Relaxed surfaces of NaAlSi8C6N20 (P2)

Miller indices refer to the conventional cell with roughly a = 5.5 Å, b = 4.8 Å, c = 18.7 Å, beta = 102.4°. A slab's termination, or an adsorbate's site, needn't be the most stable one. Unless it was free, the lattice is the bulk crystal's, which may come from another functional.

A (10-1) slab (2 Al, 12 C, 40 N, 2 Na and 16 Si atoms), relaxed in r2SCAN with the first 31 atoms held:
72
Lattice="4.8518 0 0 0 18.3346 0 0 0 25.2811" pbc="T T F"
N 2.004 14.853 10.603
N 3.98 6.156 10.737
Si 3.685 14.548 10.797
C 1.493 0.392 11.031
Na 2.128 9.559 11.031
N 1.524 17.525 10.953
N 1.524 1.594 11.109
Si 3.685 4.571 11.265
N 3.98 12.962 11.325
N 2.004 4.266 11.459
Si 1.258 16.003 11.651
C 3.777 11.934 11.925
N 4.433 15.674 11.874
N 3.589 10.863 12.47
N 4.434 4.383 12.811
N 0.754 8.723 12.832
Si 1.256 4.785 12.927
C 1.099 7.572 12.99
N 1.535 6.45 13.135
N 2.007 15.927 13.206
Si 3.686 16.298 13.302
N 3.961 17.974 13.354
C 3.934 0.784 13.731
Al 4.572 9.952 13.731
N 3.961 1.929 14.108
Si 3.686 3.605 14.161
N 2.007 3.976 14.256
N 1.535 13.453 14.327
C 1.099 12.331 14.472
Si 1.256 15.118 14.535
N 0.754 11.18 14.631
N 1.727 5.573 7.107
C 1.26 6.697 7.197
N 0.878 7.839 7.278
N 4.407 3.721 7.361
Si 1.066 4.138 7.7
N 1.99 15.325 7.795
N 4.085 17.299 7.828
C 3.961 0.118 8.203
Si 3.461 15.806 8.225
Al 0.128 8.919 8.46
N 3.886 1.25 8.579
Si 3.706 2.95 8.668
N 2.016 3.325 8.844
N 1.392 12.784 8.828
N 0.853 10.43 8.919
C 1.089 11.636 8.867
Si 1.273 14.506 9.053
N 4.435 14.847 9.234
N 3.725 8.26 9.557
C 3.848 7.173 10.127
N 4.431 3.466 10.173
Si 1.251 3.113 10.429
N 4.437 15.516 14.614
N 3.636 8.973 14.943
N 4.441 4.329 15.552
C 3.841 8.015 15.63
Si 1.269 3.993 15.877
N 2.027 15.786 15.943
Si 3.465 5.5 16.337
Si 3.719 15.419 16.253
N 4.068 7.046 16.355
N 1.383 2.417 16.503
C 1.554 1.254 16.722
N 1.987 5.135 16.841
N 3.944 13.845 16.783
Si 1.079 16.915 16.789
N 1.789 0.084 16.956
C 3.26 12.839 17.094
Na 0.5 11.422 17.181
N 4.415 16.616 17.202
N 2.764 11.799 17.407

A (100) slab (2 Al, 12 C, 40 N, 2 Na and 16 Si atoms), relaxed in r2SCAN with the first 26 atoms held:
72
Lattice="4.8518 0 0 0 18.3625 0 0 0 25.9323" pbc="T T F"
N 1.524 16.817 11.154
Si 1.258 15.157 11.373
N 4.433 14.777 11.489
Al 4.572 8.762 11.582
C 1.493 17.943 11.582
N 4.433 2.746 11.674
Si 1.258 2.366 11.79
N 1.524 0.706 12.009
N 3.589 7.52 12.519
C 3.777 6.336 12.725
N 0.754 9.672 12.803
N 2.007 14.628 12.837
Si 3.685 3.506 13.034
N 3.98 5.176 12.996
C 1.099 10.818 12.99
Si 3.686 14.954 13.038
N 2.004 3.157 13.13
N 1.535 11.934 13.181
N 3.961 16.54 13.581
Si 1.256 13.463 13.87
N 4.434 13.813 14.099
Na 2.128 8.342 14.278
C 3.934 17.524 14.278
N 4.434 2.872 14.457
Si 1.256 3.222 14.686
N 3.961 0.145 14.975
N 1.956 15.71 7.572
N 1.432 12.943 7.662
C 1.172 11.73 7.795
N 0.989 10.545 7.855
Na 3.45 10.151 7.989
Si 3.458 15.992 8.039
N 4.098 17.545 8.082
Si 1.263 14.427 8.403
C 3.976 0.166 8.781
N 4.428 14.796 8.757
N 4.433 3.876 9.094
N 3.905 1.129 9.497
Si 1.077 4.215 9.573
N 1.751 5.736 9.594
C 1.202 6.764 10.023
Si 3.715 2.726 10.056
N 3.97 12.359 10.13
Si 3.661 14.024 10.106
N 1.983 14.356 10.059
N 2.026 3.03 10.37
N 0.753 7.772 10.462
C 3.789 11.212 10.472
N 3.613 10.036 10.715
N 1.533 4.762 15.413
N 2.015 13.659 15.447
Si 3.675 1.72 15.496
C 1.151 5.878 15.613
Si 3.703 13.306 15.599
N 1.998 2.062 15.725
N 3.815 11.563 15.662
N 0.856 7.053 15.815
C 3.758 10.421 15.989
N 3.661 9.227 16.283
Si 1.055 14.505 16.564
Al 4.403 7.742 16.825
N 4.426 13.996 16.931
N 4.431 2.007 17.069
N 1.727 15.91 17.134
Si 1.264 1.616 17.259
C 1.526 17.106 17.275
N 1.39 18.279 17.439
N 3.8 6.699 18.123
Si 3.462 2.878 18.153
C 3.937 5.521 18.378
N 1.97 2.433 18.533
N 4.08 4.352 18.672

A (10-2) slab (3 Al, 18 C, 60 N, 3 Na and 24 Si atoms), relaxed in r2SCAN with the first 41 atoms held:
108
Lattice="4.8518 0 0 0 19.867 0 0 0 29.3464" pbc="T T F"
N 2.004 14.911 11.698
Si 3.685 14.671 11.968
Si 1.258 16.303 12.394
N 3.589 8.288 12.518
N 4.433 16.046 12.698
N 3.98 13.288 12.907
Si 3.686 2.831 13.195
N 2.007 3.214 13.187
C 3.777 7.405 13.334
C 3.934 0 13.549
Na 2.128 9.933 13.549
N 3.961 18.663 13.498
N 3.961 1.204 13.601
C 3.777 12.462 13.764
N 2.007 16.653 13.911
Si 3.686 17.036 13.903
N 3.98 6.579 14.191
N 4.433 3.821 14.4
N 3.589 11.579 14.58
Si 1.258 3.564 14.704
Si 3.685 5.196 15.13
N 2.004 4.956 15.4
Si 1.256 16.235 15.411
N 4.434 16.654 15.413
N 0.754 9.618 15.51
N 1.535 14.577 15.663
N 1.524 2.289 15.789
C 1.493 1.111 16.041
C 1.099 8.553 15.975
Al 4.572 11.045 16.041
C 1.099 13.537 16.107
N 1.524 19.801 16.293
N 1.535 7.513 16.419
N 0.754 12.472 16.573
N 4.434 5.436 16.669
Si 1.256 5.855 16.672
N 2.004 17.134 16.683
Si 3.685 16.894 16.952
Si 1.258 18.526 17.378
N 3.589 10.511 17.502
N 4.433 18.269 17.682
N 2.813 5.776 7.912
Na 0.549 6.23 8.003
N 4.582 13.066 7.969
N 1.86 11.034 8.268
Si 1.242 12.586 8.279
N 3.848 15.922 8.346
C 3.33 4.861 8.472
C 3.975 17.105 8.53
N 1.957 0.268 8.682
N 4.171 18.308 8.691
Si 3.804 14.249 8.881
Si 3.512 19.829 8.925
N 4.034 3.964 9.013
C 2.629 10.333 8.952
N 2.138 13.792 9.1
N 4.397 1.233 9.614
N 3.305 9.586 9.596
Si 1.241 1.08 9.934
Si 3.661 2.764 10.117
N 0.381 7.205 10.337
N 1.971 2.582 10.434
N 4.49 14.34 10.487
Si 1.273 13.854 10.603
C 0.872 6.218 10.845
Al 4.354 8.733 10.871
N 1.441 12.28 11.235
N 1.432 5.246 11.326
C 0.993 11.156 11.327
N 1.327 0.122 11.415
N 1.595 17.586 11.37
C 1.429 18.79 11.413
N 0.658 10.013 11.511
Si 1.231 3.573 11.635
N 4.413 3.134 11.673
N 3.792 1.08 17.892
N 3.926 15.519 17.95
C 3.827 2.261 18.148
Si 3.631 5.066 18.138
C 3.509 9.477 18.143
N 1.945 5.417 18.218
Na 2.438 12.3 18.321
N 3.896 3.421 18.454
Si 3.689 19.435 18.671
N 3.374 8.47 18.785
C 4.106 14.678 18.773
N 2.062 18.931 18.872
N 4.34 5.965 19.432
N 4.25 13.742 19.567
Si 1.131 5.606 19.737
Si 3.552 7.362 20.077
N 4.565 19.686 20.167
Si 1.369 19.235 20.439
N 1.916 6.959 20.545
N 1.133 4.155 20.707
Al 0.651 13.749 20.855
C 0.368 3.279 21.035
Si 3.694 0.968 21.066
Si 1.007 8.233 21.164
N 1.35 12.138 21.152
N 2.153 0.58 21.3
C 1.485 10.939 21.262
C 1.296 16.496 21.303
N 1.336 17.694 21.261
N 4.437 2.423 21.429
N 4.29 8.065 21.392
N 1.724 9.751 21.362
N 1.297 15.272 21.412
